Relaxed structures from a DFT study of the reaction O-Zr(NMe2)3* + H2O → O-Zr(NMe2)2(OH)* + HNMe2 (co-reactant's ligand exchange; following O-H* + Zr(NMe2)4 → O-Zr(NMe2)3* + HNMe2; the grafted Zr is bonded to one O and one OH of the surface) on α-cristobalite SiO2(101) with 4.9 single silanols per nm²

They can include metastable forms and reference structures, such as a clean host or a free molecule. Learned potentials proposed many of the starting structures, and made any amorphous part.

A slab (C6H33N3O64Si32Zr), relaxed in r2SCAN+rVV10 with the first 40 atoms held:
139
Lattice="12.8567 0 0 -2.0524 12.6918 0 0 0 25" pbc="T T F"
H 7.08 2.814 6
H 3.353 5.987 6
H -0.375 9.16 6
H 8.755 12.333 6
H 1.73 0.184 6.474
H 10.859 3.357 6.474
H 7.132 6.53 6.474
H 3.405 9.703 6.474
O 5.86 1.102 7.332
O 2.133 4.275 7.332
O 11.262 7.448 7.332
O 7.535 10.621 7.332
Si 6.589 2.542 7.355
Si 2.862 5.715 7.355
Si -0.866 8.888 7.355
Si 8.264 12.061 7.355
Si 2.254 0.295 7.843
O 9.267 0.518 7.774
Si 11.383 3.467 7.843
O 5.539 3.691 7.774
Si 7.656 6.64 7.843
O 1.812 6.864 7.774
Si 3.929 9.813 7.843
O 10.941 10.037 7.774
O 0 2.816 7.898
O 9.129 5.989 7.898
O 5.402 9.162 7.898
O 1.675 12.335 7.898
Si 5.232 0.017 8.345
O 2.383 1.84 8.29
Si 1.505 3.19 8.345
O 11.512 5.013 8.29
Si 10.634 6.363 8.345
O 7.785 8.186 8.29
Si 6.907 9.536 8.345
O 4.058 11.358 8.29
O 7.806 2.577 8.414
O 4.078 5.75 8.414
O 0.351 8.923 8.414
O 9.481 12.096 8.414
Si 1.65 8.065 8.849
Si 9.11 1.72 8.857
O 10.405 2.681 8.863
Si 5.375 4.892 8.863
O 6.68 5.847 8.861
O 2.953 9.02 8.863
Si 10.78 11.237 8.851
O -0.776 12.192 8.862
O 5.244 0.654 9.832
O 1.497 3.86 9.802
O 10.635 6.999 9.829
O 6.951 10.18 9.819
O 1.451 7.486 10.342
O 10.58 10.644 10.341
O 8.965 1.151 10.371
O 5.18 4.36 10.376
Si 0.817 3.658 11.245
O 5.416 8.547 11.206
Si 6.228 9.947 11.228
O 1.616 11.791 11.229
Si 4.493 0.496 11.256
O 0.002 2.251 11.251
O 9.107 5.394 11.256
Si 9.931 6.79 11.26
O -0.203 4.888 11.532
O 5.212 11.179 11.495
O 3.563 1.76 11.558
O 8.932 8.026 11.566
Si 9.38 1.402 11.921
Si 5.568 4.574 11.938
Si 1.873 7.766 11.879
Si 11.02 10.906 11.878
O 7.049 3.987 12.225
O 3.341 7.174 12.193
O 1.993 9.342 12.187
O -0.38 10.297 12.19
O -1.731 12.48 12.187
O 10.847 0.862 12.303
O 9.409 2.972 12.279
O 5.702 6.154 12.308
O 5.667 0.42 12.407
Si 12.43 1.201 12.418
O 1.969 3.719 12.354
Si 8.599 4.36 12.405
O 11.067 6.802 12.413
Si 4.89 7.54 12.374
O 7.347 9.977 12.396
Si 1.171 10.727 12.379
Si 4.975 12.283 12.64
Si -0.434 5.964 12.718
Si 8.692 9.129 12.728
O 8.285 0.581 12.818
Si 3.232 2.777 12.822
O 0.801 7.007 12.827
O 9.939 10.151 12.829
O 4.513 3.813 12.877
O 5.142 8.321 13.803
O 1.528 11.348 13.809
O -0.014 1.822 13.86
O 8.876 5.045 13.864
H 0.965 1.875 14.017
H 4.863 10.463 14.005
O 4.655 11.415 14.033
O 2.849 2.009 14.132
O -0.741 5.2 14.125
H 6.051 8.263 14.132
O 8.351 8.381 14.138
H 9.797 5.009 14.159
H -0.299 4.355 14.273
H 8.69 7.485 14.253
H 6.525 2.817 14.875
H -0.545 11.885 15.041
H 4.79 2.719 15.228
Zr 2.743 12.053 15.243
H 1.927 9.224 15.289
H 2.8 1.076 15.487
C 5.779 2.449 15.594
H 7.993 0.992 15.743
N 5.875 1.016 15.774
C -0.373 12.156 16.08
N 2.897 0.287 16.172
H 3.22 8.479 16.238
C 2.416 9.225 16.265
C 7.153 0.645 16.362
H 0.811 0.016 16.454
H 5.962 2.971 16.545
H 5.207 12.25 16.451
N 2.94 10.549 16.584
H -0.25 11.245 16.67
H 1.682 8.901 17.014
H 7.271 1.073 17.368
C 3.068 0.826 17.526
H 3.919 1.505 17.544
H 2.169 1.363 17.849
H 4.445 9.903 17.924
C 3.57 10.568 17.888
H 3.253 0.01 18.228
H 3.894 11.575 18.154
H 2.87 10.227 18.663

A slab (C6H33N3O64Si32Zr), relaxed in r2SCAN+rVV10 with the first 40 atoms held:
139
Lattice="12.8567 0 0 -2.0524 12.6918 0 0 0 25" pbc="T T F"
H 7.08 2.814 6
H 3.353 5.987 6
H -0.375 9.16 6
H 8.755 12.333 6
H 1.73 0.184 6.474
H 10.859 3.357 6.474
H 7.132 6.53 6.474
H 3.405 9.703 6.474
O 5.86 1.102 7.332
O 2.133 4.275 7.332
O 11.262 7.448 7.332
O 7.535 10.621 7.332
Si 6.589 2.542 7.355
Si 2.862 5.715 7.355
Si -0.866 8.888 7.355
Si 8.264 12.061 7.355
Si 2.254 0.295 7.843
O 9.267 0.518 7.774
Si 11.383 3.467 7.843
O 5.539 3.691 7.774
Si 7.656 6.64 7.843
O 1.812 6.864 7.774
Si 3.929 9.813 7.843
O 10.941 10.037 7.774
O 0 2.816 7.898
O 9.129 5.989 7.898
O 5.402 9.162 7.898
O 1.675 12.335 7.898
Si 5.232 0.017 8.345
O 2.383 1.84 8.29
Si 1.505 3.19 8.345
O 11.512 5.013 8.29
Si 10.634 6.363 8.345
O 7.785 8.186 8.29
Si 6.907 9.536 8.345
O 4.058 11.358 8.29
O 7.806 2.577 8.414
O 4.078 5.75 8.414
O 0.351 8.923 8.414
O 9.481 12.096 8.414
Si 5.38 4.894 8.85
Si 1.65 8.063 8.85
Si 9.106 1.719 8.854
O 10.407 2.676 8.864
O 6.681 5.85 8.863
O 2.952 9.02 8.863
Si 10.779 11.237 8.852
O -0.777 12.194 8.864
O 5.227 0.691 9.812
O 1.525 3.813 9.833
O 10.658 6.999 9.826
O 6.917 10.187 9.823
O 1.463 7.448 10.331
O 10.577 10.653 10.345
O 8.928 1.143 10.357
O 5.204 4.33 10.353
O 9.212 5.331 11.247
O 5.481 8.515 11.238
O 1.726 11.712 11.19
Si 4.554 0.438 11.255
O 0.06 2.162 11.266
Si 0.856 3.574 11.278
Si 9.992 6.751 11.268
Si 6.266 9.93 11.271
O -0.154 4.794 11.603
O 8.969 7.953 11.603
O 5.234 11.116 11.645
O 3.562 1.647 11.656
Si 9.401 1.346 11.894
Si 5.677 4.554 11.885
Si 1.944 7.694 11.858
Si 11.088 10.846 11.872
O 3.413 7.074 12.121
O -0.299 10.227 12.076
O 10.867 0.734 12.163
O 7.14 3.926 12.152
O 2.078 9.264 12.166
O 9.51 2.911 12.278
O 5.809 6.117 12.266
Si 1.249 10.646 12.333
O -1.662 12.412 12.25
O 5.75 0.456 12.351
Si 12.422 1.098 12.392
O 2 3.592 12.419
Si 8.69 4.295 12.385
O 11.149 6.774 12.398
Si 4.949 7.48 12.372
O 7.439 9.954 12.384
Si -0.374 5.924 12.744
Si 8.755 9.084 12.745
Si 5 12.281 12.738
O 8.336 0.565 12.836
Si 3.351 2.783 12.803
O 4.614 3.797 12.833
O 0.89 6.928 12.824
O 10.039 10.063 12.833
O 5.143 8.177 13.837
O 1.557 11.283 13.752
O -0.191 1.745 13.869
O 8.919 4.976 13.851
H 6.151 2.042 14.14
H 0.708 1.67 14.218
H 9.829 4.945 14.179
O -0.712 5.214 14.173
H 6.051 8.181 14.171
O 8.399 8.371 14.167
O 4.635 11.632 14.201
O 3.076 2.149 14.26
H 8.752 7.486 14.314
H 4.749 10.678 14.307
H -0.276 4.378 14.364
H 3.806 1.903 14.892
C 6.226 2.027 15.226
H -0.249 10.396 15.438
H 7.238 1.693 15.495
H -1.484 11.653 15.522
Zr 2.266 11.985 15.486
H 6.115 3.062 15.576
N 5.212 1.161 15.802
C -0.63 11.211 16.057
H 2.986 8.304 16.32
H 1.444 9.168 16.298
N 0.397 12.204 16.312
H 1.031 1.057 16.547
N 3.136 10.403 16.467
H 5.084 9.594 16.633
C 2.443 9.162 16.741
H 4.981 11.353 16.803
C 4.467 10.415 17.032
H -1.018 10.775 16.99
C 1.905 0.624 17.059
H 2.639 1.421 17.18
C 5.295 1.166 17.259
H 6.328 1.03 17.607
H 4.698 0.348 17.702
H 4.904 2.093 17.699
H 2.324 8.988 17.821
H 1.566 0.316 18.06
H 4.449 10.299 18.125

A slab (C6H33N3O64Si32Zr), relaxed in r2SCAN+rVV10 with the first 40 atoms held:
139
Lattice="12.8567 0 0 -2.0524 12.6918 0 0 0 25" pbc="T T F"
H 7.08 2.814 6
H 3.353 5.987 6
H -0.375 9.16 6
H 8.755 12.333 6
H 1.73 0.184 6.474
H 10.859 3.357 6.474
H 7.132 6.53 6.474
H 3.405 9.703 6.474
O 5.86 1.102 7.332
O 2.133 4.275 7.332
O 11.262 7.448 7.332
O 7.535 10.621 7.332
Si 6.589 2.542 7.355
Si 2.862 5.715 7.355
Si -0.866 8.888 7.355
Si 8.264 12.061 7.355
Si 2.254 0.294 7.843
O 9.266 0.518 7.774
Si 11.383 3.467 7.843
O 5.539 3.691 7.774
Si 7.656 6.64 7.843
O 1.812 6.864 7.774
Si 3.929 9.813 7.843
O 10.942 10.037 7.774
O 0 2.816 7.898
O 9.129 5.989 7.898
O 5.402 9.162 7.898
O 1.675 12.335 7.898
Si 5.232 0.017 8.345
O 2.383 1.84 8.29
Si 1.505 3.19 8.345
O 11.512 5.013 8.29
Si 10.634 6.363 8.345
O 7.785 8.186 8.29
Si 6.907 9.536 8.345
O 4.058 11.358 8.29
O 7.806 2.577 8.414
O 4.078 5.75 8.414
O 0.351 8.923 8.414
O 9.48 12.096 8.414
Si 9.107 1.719 8.852
O 10.407 2.677 8.865
Si 5.378 4.892 8.853
O 6.68 5.849 8.863
Si 1.651 8.063 8.852
O 2.952 9.021 8.863
Si 10.779 11.238 8.852
O -0.776 12.193 8.864
O 5.231 0.682 9.815
O 1.522 3.829 9.824
O 10.654 7.002 9.826
O 6.913 10.188 9.823
O 1.473 7.461 10.34
O 10.572 10.66 10.346
O 8.938 1.139 10.354
O 5.2 4.319 10.352
O 5.478 8.516 11.24
O 1.726 11.716 11.214
Si 4.548 0.445 11.257
O 0.067 2.176 11.257
Si 0.855 3.593 11.269
O 9.195 5.349 11.252
Si 9.985 6.763 11.268
Si 6.259 9.932 11.27
O 3.553 1.657 11.629
O -0.163 4.808 11.592
O 8.97 7.974 11.601
O 5.228 11.121 11.647
Si 9.412 1.358 11.889
Si 5.668 4.534 11.888
Si 1.942 7.704 11.872
Si 11.081 10.861 11.872
O -0.31 10.235 12.08
O 10.877 0.752 12.173
O 7.137 3.919 12.152
O 3.412 7.093 12.151
O 2.066 9.273 12.197
O -1.658 12.427 12.247
O 9.515 2.924 12.26
O 5.797 6.102 12.255
O 5.746 0.472 12.354
Si 12.434 1.119 12.392
O 2.004 3.624 12.401
Si 8.683 4.301 12.384
O 11.142 6.784 12.399
Si 4.958 7.474 12.377
O 7.429 9.965 12.387
Si 1.234 10.654 12.353
Si -0.383 5.93 12.74
Si 8.75 9.101 12.743
Si 5.001 12.302 12.72
O 8.344 0.574 12.827
Si 3.331 2.776 12.795
O 4.611 3.773 12.84
O 0.884 6.931 12.828
O 10.028 10.086 12.835
O 5.199 8.16 13.84
O 1.518 11.297 13.78
O -0.168 1.773 13.863
O 8.916 4.969 13.854
H 6.116 8.148 14.148
H 0.751 1.767 14.171
O 3.001 2.121 14.224
H 9.826 4.935 14.179
O -0.723 5.213 14.165
O 8.385 8.389 14.165
O 4.624 11.666 14.196
H -0.285 4.377 14.356
H 8.79 7.535 14.35
H 4.94 10.777 14.407
H 6.476 1.467 14.601
H 3.715 1.673 14.799
H -0.406 12.378 15.116
H 5.753 2.901 15.311
C 6.022 1.854 15.509
Zr 2.425 11.7 15.526
N 4.842 1.084 15.903
H 2.043 8.89 15.916
H 3.677 8.211 15.953
H -1.286 11.234 16.137
C -0.521 12.025 16.143
H 6.786 1.857 16.298
C 3 8.915 16.452
N 3.54 10.263 16.467
H 1.138 0.165 16.747
H 5.568 9.694 16.689
N 0.741 11.532 16.664
H 4.001 2.773 16.869
C 4.254 1.725 17.084
C 4.811 10.351 17.147
H 5.196 11.375 17.117
H 3.346 1.208 17.39
H 2.81 8.546 17.471
H 4.954 1.727 17.93
H -0.141 10.188 18.033
C 0.597 11.002 18
H 4.731 10.055 18.203
H 1.551 10.617 18.362
H 0.253 11.775 18.704

A slab (C6H33N3O64Si32Zr), relaxed in r2SCAN+rVV10 with the first 40 atoms held:
139
Lattice="12.8567 0 0 -2.0524 12.6918 0 0 0 25" pbc="T T F"
H 7.08 2.814 6
H 3.353 5.987 6
H -0.375 9.16 6
H 8.755 12.333 6
H 1.73 0.184 6.474
H 10.859 3.357 6.474
H 7.132 6.53 6.474
H 3.405 9.703 6.474
O 5.86 1.102 7.332
O 2.133 4.275 7.332
O 11.262 7.448 7.332
O 7.535 10.621 7.332
Si 6.589 2.542 7.355
Si 2.862 5.715 7.355
Si -0.866 8.888 7.355
Si 8.264 12.061 7.355
Si 2.254 0.295 7.843
O 9.267 0.518 7.774
Si 11.383 3.467 7.843
O 5.539 3.691 7.774
Si 7.656 6.64 7.843
O 1.812 6.864 7.774
Si 3.929 9.813 7.843
O 10.941 10.037 7.774
O 0 2.816 7.898
O 9.129 5.989 7.898
O 5.402 9.162 7.898
O 1.675 12.335 7.898
Si 5.232 0.017 8.345
O 2.383 1.84 8.29
Si 1.505 3.19 8.345
O 11.512 5.013 8.29
Si 10.634 6.363 8.345
O 7.785 8.186 8.29
Si 6.907 9.536 8.345
O 4.058 11.358 8.29
O 7.806 2.577 8.414
O 4.078 5.75 8.414
O 0.351 8.923 8.414
O 9.481 12.096 8.414
Si 9.107 1.72 8.852
O 10.407 2.678 8.864
Si 5.378 4.892 8.852
O 6.68 5.849 8.863
Si 1.651 8.063 8.851
O 2.952 9.021 8.863
Si 10.779 11.238 8.852
O -0.776 12.193 8.864
O 5.229 0.682 9.815
O 1.524 3.828 9.824
O 10.658 7.001 9.826
O 6.912 10.186 9.825
O 1.472 7.458 10.339
O 10.571 10.661 10.347
O 8.938 1.144 10.356
O 5.197 4.319 10.352
O 9.2 5.34 11.243
O 5.48 8.509 11.239
O 1.728 11.709 11.209
Si 4.548 0.44 11.257
O 0.077 2.166 11.253
Si 0.859 3.586 11.268
Si 9.989 6.755 11.266
Si 6.262 9.925 11.272
O 3.553 1.649 11.638
O -0.165 4.796 11.593
O 8.97 7.963 11.599
O 5.231 11.112 11.655
Si 9.413 1.359 11.891
Si 5.667 4.53 11.887
Si 1.941 7.697 11.871
Si 11.079 10.856 11.875
O 7.137 3.914 12.143
O 3.412 7.088 12.148
O -0.311 10.23 12.076
O 10.879 0.753 12.171
O 2.064 9.266 12.198
O 9.515 2.923 12.271
O 5.797 6.097 12.258
Si 1.233 10.649 12.348
O -1.661 12.42 12.259
O 5.749 0.463 12.351
Si 12.436 1.116 12.393
O 2.009 3.621 12.399
Si 8.681 4.3 12.38
O 11.144 6.775 12.399
Si 4.958 7.469 12.376
O 7.432 9.955 12.389
Si -0.381 5.919 12.741
Si 8.752 9.088 12.744
Si 5.004 12.298 12.724
O 8.346 0.57 12.827
Si 3.333 2.771 12.802
O 4.615 3.765 12.841
O 0.885 6.922 12.826
O 10.029 10.074 12.835
O 8.906 4.983 13.846
O 5.196 8.156 13.839
O 1.516 11.294 13.774
O -0.167 1.782 13.859
H 6.113 8.145 14.148
H 0.752 1.779 14.168
O 3.001 2.123 14.232
H 9.813 4.943 14.18
O -0.718 5.202 14.166
O 8.393 8.368 14.163
O 4.626 11.668 14.203
H -0.303 4.349 14.339
H 8.76 7.491 14.316
H 4.938 10.778 14.413
H 6.374 1.538 14.495
H 3.716 1.68 14.822
H -0.37 12.456 15.118
H 5.774 2.92 15.393
C 6.016 1.851 15.473
Zr 2.415 11.699 15.52
N 4.836 1.091 15.888
H 3.669 8.205 15.934
H 2.034 8.875 15.877
H -1.293 11.309 16.095
C -0.51 12.079 16.134
H 6.842 1.753 16.19
C 2.981 8.901 16.428
N 3.515 10.252 16.461
H 5.545 9.702 16.702
N 0.733 11.543 16.66
H 1.161 0.214 16.753
H 4.059 2.759 16.939
C 4.304 1.701 17.111
H 5.149 11.371 17.149
C 4.775 10.344 17.159
H 3.402 1.187 17.437
H 2.778 8.525 17.441
H 5.036 1.667 17.93
H -0.199 10.191 17.988
C 0.559 10.988 17.983
H 4.684 10.031 18.209
H 1.499 10.573 18.348
H 0.224 11.754 18.699

A slab (C6H35N3O65Si32Zr), relaxed in r2SCAN+rVV10 with the first 40 atoms held:
142
Lattice="12.8567 0 0 -2.0524 12.6918 0 0 0 25" pbc="T T F"
H 7.08 2.814 6
H 3.353 5.987 6
H -0.375 9.16 6
H 8.755 12.333 6
H 1.73 0.184 6.474
H 10.859 3.357 6.474
H 7.132 6.53 6.474
H 3.405 9.703 6.474
O 5.86 1.102 7.332
O 2.133 4.275 7.332
O 11.262 7.448 7.332
O 7.535 10.621 7.332
Si 6.589 2.542 7.355
Si 2.862 5.715 7.355
Si -0.866 8.888 7.355
Si 8.264 12.061 7.355
Si 2.254 0.295 7.843
O 9.267 0.518 7.774
Si 11.383 3.467 7.843
O 5.539 3.691 7.774
Si 7.656 6.64 7.843
O 1.812 6.864 7.774
Si 3.929 9.813 7.843
O 10.941 10.037 7.774
O 0 2.816 7.898
O 9.129 5.989 7.898
O 5.402 9.162 7.898
O 1.675 12.335 7.898
Si 5.232 0.017 8.345
O 2.383 1.84 8.29
Si 1.505 3.19 8.345
O 11.512 5.013 8.29
Si 10.634 6.363 8.345
O 7.785 8.186 8.29
Si 6.907 9.536 8.345
O 4.058 11.358 8.29
O 7.806 2.577 8.414
O 4.078 5.75 8.414
O 0.351 8.923 8.414
O 9.481 12.096 8.414
Si 9.109 1.721 8.85
Si 1.653 8.067 8.849
O 10.406 2.68 8.863
Si 5.377 4.889 8.851
O 6.677 5.85 8.863
O 2.955 9.021 8.865
Si 10.78 11.237 8.853
O -0.776 12.193 8.863
O 5.233 0.681 9.814
O 1.524 3.842 9.816
O 10.655 7.003 9.825
O 6.893 10.173 9.833
O 5.193 4.289 10.339
O 1.479 7.487 10.349
O 10.575 10.657 10.348
O 8.953 1.139 10.351
O 0.081 2.171 11.238
O 9.158 5.369 11.238
O 1.745 11.687 11.191
Si 4.546 0.429 11.253
Si 0.86 3.593 11.26
Si 9.975 6.768 11.264
O 5.479 8.53 11.313
Si 6.261 9.947 11.296
O 3.538 1.629 11.622
O -0.172 4.797 11.58
O 8.974 7.991 11.596
O 5.244 11.144 11.679
Si 9.438 1.384 11.879
Si 5.655 4.492 11.877
Si 1.925 7.697 11.887
Si 11.086 10.865 11.873
O 7.132 3.892 12.139
O -0.303 10.246 12.085
O 10.895 0.774 12.183
O 9.537 2.954 12.229
O 5.78 6.068 12.218
O 3.401 7.11 12.192
O -1.652 12.43 12.241
O 5.744 0.458 12.348
O 2.039 9.262 12.285
Si 12.457 1.13 12.391
O 2.013 3.63 12.383
Si 8.671 4.308 12.368
O 11.127 6.766 12.4
Si 4.963 7.438 12.397
O 7.446 9.988 12.396
Si 1.23 10.69 12.378
Si -0.4 5.906 12.739
Si 8.759 9.111 12.746
Si 5.022 12.346 12.735
O 8.364 0.616 12.823
Si 3.311 2.742 12.798
O 4.604 3.732 12.832
O 0.867 6.911 12.825
O 10.04 10.088 12.844
O 8.895 4.972 13.84
O 1.551 11.356 13.778
O -0.118 1.792 13.85
O 5.221 8.03 13.904
H 2.63 9.25 14.037
H 0.808 1.772 14.149
O 2.946 2.082 14.208
H 9.801 4.927 14.176
O -0.739 5.18 14.156
H 6.15 8.097 14.171
O 8.377 8.39 14.16
O 4.679 11.773 14.243
H -0.311 4.337 14.339
H 6.198 1.641 14.447
H 8.796 7.546 14.358
H 3.631 1.56 14.803
H 5.392 11.478 14.817
H 3.873 8.945 14.884
O 2.994 9.357 14.932
H -0.443 11.76 15.066
H 5.451 2.95 15.349
C 5.805 1.913 15.423
Zr 2.544 11.561 15.602
N 4.716 1.027 15.834
H 6.637 1.913 16.141
C -0.499 11.474 16.116
H -1.107 10.561 16.193
N 0.828 11.273 16.673
H -1.038 12.266 16.659
H 3.828 2.61 16.931
C 4.144 1.567 17.074
N 3.92 10.977 17.074
H 6.844 0.196 17.247
H 3.314 8.971 17.281
H 3.279 0.983 17.384
H 5.073 9.209 17.353
H 5.922 11.543 17.508
C 4.097 9.648 17.623
C 4.883 11.884 17.665
H 4.877 1.558 17.893
C 0.734 10.915 18.075
H 0.16 9.988 18.211
H 1.726 10.779 18.504
H 4.062 9.669 18.723
H 0.216 11.698 18.65
H 4.75 11.967 18.755

A slab (C6H35N3O65Si32Zr), relaxed in r2SCAN+rVV10 with the first 40 atoms held:
142
Lattice="12.8567 0 0 -2.0524 12.6918 0 0 0 25" pbc="T T F"
H 7.08 2.814 6
H 3.353 5.987 6
H -0.375 9.16 6
H 8.755 12.333 6
H 1.73 0.184 6.474
H 10.859 3.357 6.474
H 7.132 6.53 6.474
H 3.405 9.703 6.474
O 5.86 1.102 7.332
O 2.133 4.275 7.332
O 11.262 7.448 7.332
O 7.535 10.621 7.332
Si 6.589 2.542 7.355
Si 2.862 5.715 7.355
Si -0.866 8.888 7.355
Si 8.264 12.061 7.355
Si 2.254 0.295 7.843
O 9.267 0.518 7.774
Si 11.383 3.467 7.843
O 5.539 3.691 7.774
Si 7.656 6.64 7.843
O 1.812 6.864 7.774
Si 3.929 9.813 7.843
O 10.941 10.037 7.774
O 0 2.816 7.898
O 9.129 5.989 7.898
O 5.402 9.162 7.898
O 1.675 12.335 7.898
Si 5.232 0.017 8.345
O 2.383 1.84 8.29
Si 1.505 3.19 8.345
O 11.512 5.013 8.29
Si 10.634 6.363 8.345
O 7.785 8.186 8.29
Si 6.907 9.536 8.345
O 4.058 11.358 8.29
O 7.806 2.577 8.414
O 4.078 5.75 8.414
O 0.351 8.923 8.414
O 9.481 12.096 8.414
Si 1.653 8.067 8.847
Si 9.111 1.722 8.853
O 10.404 2.684 8.862
Si 5.375 4.885 8.857
O 6.675 5.849 8.863
O 2.955 9.022 8.865
Si 10.782 11.238 8.855
O -0.775 12.193 8.862
O 5.224 0.682 9.811
O 1.506 3.883 9.788
O 10.649 7.007 9.825
O 6.883 10.176 9.833
O 5.185 4.279 10.341
O 1.48 7.494 10.35
O 8.988 1.145 10.364
O 10.599 10.654 10.352
O 0.076 2.239 11.245
Si 0.848 3.666 11.238
O 9.093 5.428 11.241
O 1.707 11.761 11.248
Si 4.512 0.51 11.25
Si 9.945 6.805 11.256
O 5.431 8.577 11.332
Si 6.231 9.986 11.293
O -0.205 4.867 11.527
O 3.521 1.728 11.564
O 8.966 8.055 11.563
O 5.226 11.205 11.647
Si 9.448 1.432 11.895
Si 5.608 4.494 11.892
Si 1.899 7.722 11.89
Si 11.073 10.912 11.884
O 9.508 3.011 12.208
O 7.095 3.92 12.177
O 5.742 6.086 12.178
O 3.37 7.145 12.238
O -0.319 10.303 12.169
O -1.675 12.48 12.204
O 5.725 0.535 12.338
O 10.907 0.87 12.271
O 2.02 3.773 12.323
O 2.021 9.294 12.271
Si 12.489 1.204 12.423
Si 8.63 4.354 12.37
O 11.08 6.792 12.411
Si 4.94 7.454 12.394
O 7.411 10.024 12.4
Si 1.228 10.726 12.405
Si -0.432 5.936 12.718
Si 8.737 9.155 12.728
Si 5.001 12.41 12.7
O 8.355 0.664 12.828
Si 3.234 2.781 12.812
O 0.819 6.963 12.824
O 10.007 10.145 12.846
O 4.57 3.752 12.866
O 8.882 5.013 13.844
O 1.617 11.328 13.829
O 0.023 1.842 13.859
O 5.242 8.011 13.913
H 1.003 1.884 14.049
H 2.658 9.199 14.018
O 2.798 2.061 14.135
O -0.749 5.17 14.12
H 6.182 8.091 14.14
O 8.364 8.399 14.13
H 9.799 4.971 14.151
O 4.664 11.811 14.207
H -0.315 4.32 14.269
H 8.771 7.539 14.287
H 6.059 1.646 14.602
H 3.915 8.85 14.834
H 5.401 11.722 14.819
O 3.045 9.286 14.909
H 3.797 1.325 15.079
H -0.306 12.005 15.385
C 5.696 1.823 15.611
Zr 2.582 11.414 15.619
H 5.473 2.89 15.7
H 5.548 9.801 15.85
N 4.477 1.025 15.858
H -0.975 10.49 16.015
H 6.475 1.561 16.331
C -0.372 11.371 16.272
N 0.951 10.988 16.745
C 5.394 10.233 16.842
H 3.521 2.572 16.932
N 4.169 10.992 16.896
H -0.917 11.932 17.045
C 3.814 1.528 17.08
H 6.275 10.851 17.077
H 2.925 0.938 17.291
H 5.397 9.401 17.562
H 0.245 9.325 17.823
H 4.492 1.472 17.933
C 0.877 10.212 17.964
C 3.994 11.601 18.202
H 1.867 9.869 18.265
H 3.024 12.105 18.274
H 4.772 12.348 18.42
H 0.444 10.795 18.79
H 4.022 10.851 19.008

A slab (C6H35N3O65Si32Zr), relaxed in r2SCAN+rVV10 with the first 40 atoms held:
142
Lattice="12.8567 0 0 -2.0524 12.6918 0 0 0 25" pbc="T T F"
H 7.08 2.814 6
H 3.353 5.987 6
H -0.375 9.16 6
H 8.755 12.333 6
H 1.73 0.184 6.474
H 10.859 3.357 6.474
H 7.132 6.53 6.474
H 3.405 9.703 6.474
O 5.86 1.102 7.332
O 2.133 4.275 7.332
O 11.262 7.448 7.332
O 7.535 10.621 7.332
Si 6.589 2.542 7.355
Si 2.862 5.715 7.355
Si -0.866 8.888 7.355
Si 8.264 12.061 7.355
Si 2.254 0.295 7.843
O 9.267 0.518 7.774
Si 11.383 3.467 7.843
O 5.539 3.691 7.774
Si 7.656 6.64 7.843
O 1.812 6.864 7.774
Si 3.929 9.813 7.843
O 10.941 10.037 7.774
O 0 2.816 7.898
O 9.129 5.989 7.898
O 5.402 9.162 7.898
O 1.675 12.335 7.898
Si 5.232 0.017 8.345
O 2.383 1.84 8.29
Si 1.505 3.19 8.345
O 11.512 5.013 8.29
Si 10.634 6.363 8.345
O 7.785 8.186 8.29
Si 6.907 9.536 8.345
O 4.058 11.358 8.29
O 7.806 2.577 8.414
O 4.078 5.75 8.414
O 0.351 8.923 8.414
O 9.481 12.096 8.414
Si 9.098 1.72 8.836
O 10.408 2.668 8.867
Si 5.379 4.892 8.853
O 6.68 5.848 8.864
Si 1.651 8.069 8.858
O 2.958 9.017 8.862
Si 10.777 11.238 8.855
O -0.774 12.191 8.863
O 5.307 0.624 9.837
O 1.53 3.796 9.844
O 10.669 6.987 9.834
O 6.937 10.169 9.825
O 8.811 1.129 10.304
O 5.205 4.318 10.356
O 1.46 7.544 10.375
O 10.558 10.682 10.356
O 9.209 5.322 11.244
O 5.511 8.481 11.248
O 1.755 11.651 11.213
Si 4.61 0.36 11.262
O 0.083 2.145 11.293
Si 0.896 3.543 11.307
Si 10.011 6.729 11.279
Si 6.277 9.907 11.267
O 3.621 1.597 11.557
O 8.999 7.937 11.626
O 5.242 11.104 11.596
O -0.084 4.774 11.667
Si 9.377 1.316 11.8
O 10.824 0.621 11.876
Si 5.68 4.509 11.892
Si 1.933 7.751 11.914
Si 11.052 10.873 11.889
O 7.156 3.903 12.146
O 3.404 7.122 12.133
O -0.335 10.245 12.072
O 9.546 2.875 12.182
Si 12.299 1.085 12.345
O 5.766 6.069 12.296
O -1.708 12.429 12.319
O 5.732 0.335 12.447
O 2.058 3.503 12.436
Si 8.717 4.248 12.357
O 11.157 6.708 12.42
Si 4.954 7.462 12.386
O 2.034 9.3 12.362
O 7.438 9.93 12.39
Si 1.188 10.685 12.401
Si 5.067 12.226 12.749
O 8.335 0.593 12.799
Si 3.402 2.651 12.768
O 4.652 3.696 12.841
Si -0.342 5.907 12.797
Si 8.756 9.072 12.757
O 0.896 6.943 12.856
O 10.024 10.068 12.851
O 12.14 1.715 13.815
O 8.965 4.864 13.849
O 1.339 11.459 13.797
O 5.146 8.149 13.853
O 3.232 1.876 14.162
H 6.384 2.114 14.233
H 9.879 4.823 14.162
O -0.645 5.242 14.246
H 6.06 8.25 14.152
O 8.402 8.361 14.183
O 5.014 11.557 14.221
H -0.03 2.226 14.284
H 8.78 7.49 14.339
H 4.584 10.701 14.31
H 0.007 4.627 14.62
H 0.918 0.076 14.833
H 1.906 2.726 14.928
Zr 3.797 0.104 15.247
C 6.526 2.128 15.312
O 1.087 3.147 15.288
H 7.2 1.319 15.586
H 4.604 2.655 15.563
H 6.984 3.085 15.584
C -1.167 12.597 15.91
N 5.216 1.955 15.973
H 2.93 9.586 16.118
H 1.349 10.366 16.118
H -1.53 11.571 16.069
H 0.998 2.781 16.173
H 0.128 0.585 16.326
N 2.194 0.1 16.511
N 2.984 11.686 16.459
C 2.337 10.383 16.591
H 4.86 10.809 16.839
H 4.832 12.559 16.936
C 4.248 11.667 17.148
C 5.28 2.212 17.42
H 5.705 3.2 17.626
H 2.193 10.117 17.648
H 4.275 2.161 17.84
H 5.894 1.458 17.906
C 0.129 12.495 17.927
H -0.25 11.482 18.126
H 4.113 11.589 18.239
H 1.135 12.569 18.344
H 1.529 0.501 18.474
